Relaxed surfaces of RbBe2I5 (P31m)

Miller indices refer to the conventional cell with roughly a = 7.0 Å, c = 6.7 Å. A slab's termination, or an adsorbate's site, needn't be the most stable one. Unless it was free, the lattice is the bulk crystal's, which may come from another functional.

A (0001) slab (4 Be, 10 I and 2 Rb atoms), relaxed in r2SCAN+rVV10 with the first 8 atoms held:
16
Lattice="6.8896 0 0 -3.4448 5.9666 0 0 0 26.0794" pbc="T T F"
I 3.445 1.989 11.246
I 0 3.978 11.246
Rb 0 0 11.266
I 2.375 0 14.813
I -1.188 2.057 14.813
I 2.257 3.91 14.813
Be 3.445 1.989 15.791
Be 0 3.978 15.791
I 2.386 0 7.948
I -1.193 2.066 7.948
I 2.252 3.901 7.948
Be 3.445 1.989 8.905
Be 0 3.978 8.905
Rb 0 0 17.829
I 3.445 1.989 18.125
I 0 3.978 18.125

A (10-12) slab (8 Be, 20 I and 4 Rb atoms), relaxed in r2SCAN+rVV10 with the first 14 atoms held:
32
Lattice="6.8896 0 0 0 13.7659 0 0 0 29.6641" pbc="T T F"
Be 0 7.347 12.764
I 0 11.951 12.79
I 5.702 5.195 12.874
Be 3.445 5.623 13.755
Rb 3.445 10.237 13.799
I 2.375 3.412 13.899
I 0 8.503 14.773
I 5.702 1.629 14.925
Be 3.445 2.175 15.738
I 2.257 0.023 15.848
I 3.445 6.779 15.765
Be 0 0.451 16.73
Rb 0 5.065 16.774
I 5.82 12.006 16.874
I 2.479 0.179 7.981
I 5.688 11.923 8.942
Be 3.412 12.648 9.684
I 2.283 10.431 9.968
Rb 0.137 1.147 10.645
Be 0.012 10.804 10.732
I 5.849 8.565 10.934
I 3.523 0.073 11.757
I 2.258 6.77 11.964
I 3.466 3.351 17.752
I 2.174 10.382 18.139
I 0.038 1.549 18.796
I 5.613 8.482 18.774
Be 6.631 10.727 18.805
Be 3.267 8.481 18.988
Rb 3.518 0.04 19.436
I 2.245 6.743 19.954
I 6.397 11.739 20.864

A (30-32) slab (14 Be, 35 I and 7 Rb atoms), relaxed in r2SCAN+rVV10 with the first 19 atoms held:
56
Lattice="6.8896 0 0 0 23.7973 0 0 0 27.9462" pbc="T T F"
I 2.257 19.757 11.509
Be 0 4.772 11.941
Be 0 20.637 11.941
I 0 6.778 13.103
Rb 0 14.728 13.113
I 5.702 18.828 13.112
I 0 22.643 13.103
I 5.82 2.929 13.171
I 5.702 10.827 13.23
Be 3.445 11.707 13.661
Be 3.445 19.64 13.661
Rb 3.445 5.798 14.834
I 2.257 9.898 14.833
I 3.445 13.713 14.824
I 3.445 21.645 14.824
I 2.375 17.797 14.892
I 2.257 1.898 14.951
Be 0 2.778 15.382
Be 0 10.71 15.382
I 2.464 6.157 7.968
I 2.239 13.729 8.019
I 2.256 22.454 8.255
Be 0.238 14.6 8.908
Be 0.168 22.765 9.062
I 6.721 16.751 9.211
I 6.088 0.993 9.339
I 5.682 12.844 9.596
I 5.687 4.911 9.804
Rb 0.14 8.333 9.825
I 5.822 20.82 9.756
Be 3.417 5.865 10.077
Be 3.416 13.711 10.197
I 3.502 7.897 11.323
I 3.376 15.698 11.34
I 2.263 4.034 11.401
I 2.381 11.854 11.442
Rb 3.428 23.615 11.556
Rb 0.114 20.979 16.386
I 5.661 0.947 16.533
I 0.026 4.813 16.534
I 5.799 8.859 16.6
I 0.023 12.634 16.688
I 5.67 17.035 16.775
Be 3.349 1.66 17.177
Be 3.234 17.67 17.177
Rb 3.535 11.815 18.117
I 2.205 15.724 18.315
I 3.487 3.696 18.422
I 3.061 19.582 18.439
I 2.371 23.716 18.447
Be 6.746 15.833 18.475
Be 0.147 9.084 18.647
I 2.228 8.172 18.676
Rb 0.11 2.696 19.423
I 5.738 14.73 20.141
I 6.065 10.211 20.35

A (10-11) slab (6 Be, 15 I and 3 Rb atoms), relaxed in r2SCAN+rVV10 with the first 10 atoms held:
24
Lattice="6.8896 0 0 3.4448 9.094 0 0 0 30.0699" pbc="T T F"
I 2.375 5.165 12.453
I 3.445 8.957 13.114
I 5.702 3.815 14.005
Be 3.445 4.598 14.595
Rb 6.89 7.668 14.629
I 2.257 2.6 15.403
Be 6.89 3.293 16.096
I 3.445 6.347 16.116
I 5.82 1.25 16.956
I 6.89 5.042 17.617
I 2.429 0.202 7.941
I 9.118 7.702 9.473
Be 6.842 8.621 9.947
Rb 7.023 2.097 10.205
I 5.698 6.574 10.914
Be 3.432 7.224 11.53
I 3.51 1.27 11.556
I 2.235 0.103 18.595
Rb 3.54 4.001 19.026
Be 6.719 0.696 19.163
I 9.107 7.685 19.942
Be 6.755 7.742 20.082
I 6.615 2.358 20.744
I 5.732 6.42 21.563

A (20-21) slab (10 Be, 25 I and 5 Rb atoms), relaxed in r2SCAN+rVV10 with the first 21 atoms held:
40
Lattice="6.8896 0 0 3.4448 14.9668 0 0 0 31.8057" pbc="T T F"
I 5.702 5.456 12.572
I 6.89 1.419 12.912
Be 3.445 6.38 12.9
I 9.265 12.57 13.422
I 3.445 8.506 13.824
I 2.257 4.718 14.272
Rb 3.445 0.645 14.744
Be 6.89 5.587 14.724
I 5.702 11.75 15.308
I 6.89 7.713 15.648
Be 3.445 12.674 15.636
I 5.82 3.898 16.158
I 3.445 14.8 16.56
I 9.147 11.012 17.008
Rb 3.445 6.939 17.48
Be 6.89 11.881 17.46
I 2.257 3.078 18.044
Be 6.89 4.002 18.372
I 6.89 14.007 18.384
I 5.82 10.192 18.894
I 6.89 6.127 19.296
I 2.425 0.234 7.891
Rb 7.119 2.793 9.605
I 9.129 14.111 9.808
Be 3.417 0.17 10.001
I 2.428 6.442 10.72
I 3.542 2.293 11.037
I 5.703 13.45 11.521
Be 3.438 14.265 11.915
Rb 6.999 9.083 12.286
I 5.702 2.322 19.758
Be 3.665 3.516 19.905
Rb 3.393 13.139 20.042
I 2.215 9.43 20.827
Be 6.788 10.327 21.184
I 3.241 4.97 21.517
I 6.641 12.431 22.109
I 5.65 8.573 22.467
Be 3.606 9.716 22.743
I 3.003 10.923 24.487

A (20-21) slab (14 Be, 35 I and 7 Rb atoms), relaxed in r2SCAN+rVV10 with the first 21 atoms held:
56
Lattice="6.8896 0 0 3.4448 14.9668 0 0 0 37.2777" pbc="T T F"
I 5.702 11.75 15.308
I 6.89 7.713 15.648
Be 3.445 12.674 15.636
I 5.82 3.898 16.158
I 3.445 14.8 16.56
I 9.147 11.012 17.008
Rb 3.445 6.939 17.48
Be 6.89 11.881 17.46
I 2.257 3.078 18.044
Be 6.89 4.002 18.372
I 6.89 14.007 18.384
I 5.82 10.192 18.894
I 6.89 6.127 19.296
I 5.702 2.339 19.744
Be 3.445 3.209 20.196
Rb 3.445 13.233 20.216
I 2.257 9.372 20.78
I 3.445 5.335 21.12
Be 6.89 10.296 21.108
I 2.375 1.519 21.63
I 6.89 12.422 22.032
I 2.492 0.312 7.924
Rb 7.218 2.855 9.721
I 9.201 14.131 9.814
Be 3.49 0.17 10.024
I 2.358 6.379 10.572
I 3.641 2.262 11.124
I 5.759 13.399 11.487
Be 3.509 14.24 11.925
Rb 6.996 9.147 12.285
I 5.685 5.48 12.54
Be 3.36 6.407 12.706
I 7.023 1.361 12.989
I 9.287 12.574 13.417
I 3.484 8.586 13.63
I 2.264 4.793 14.271
Rb 3.519 0.615 14.62
Be 6.883 5.587 14.675
I 5.689 8.638 22.488
Rb 6.866 4.697 22.822
Be 3.419 9.504 22.939
I 5.683 0.765 23.575
Be 3.379 1.68 23.871
I 3.427 11.639 23.855
I 2.369 7.809 24.377
I 3.237 3.765 24.813
I 5.664 14.935 25.257
Be 7.07 1.16 25.459
Rb 6.804 10.756 25.574
I 5.649 6.986 26.313
Be 3.361 7.944 26.659
I 6.543 2.501 27.136
I 3.26 10.064 27.548
I 2.201 6.217 27.965
Be 7.066 7.396 28.183
I 6.545 8.78 29.822
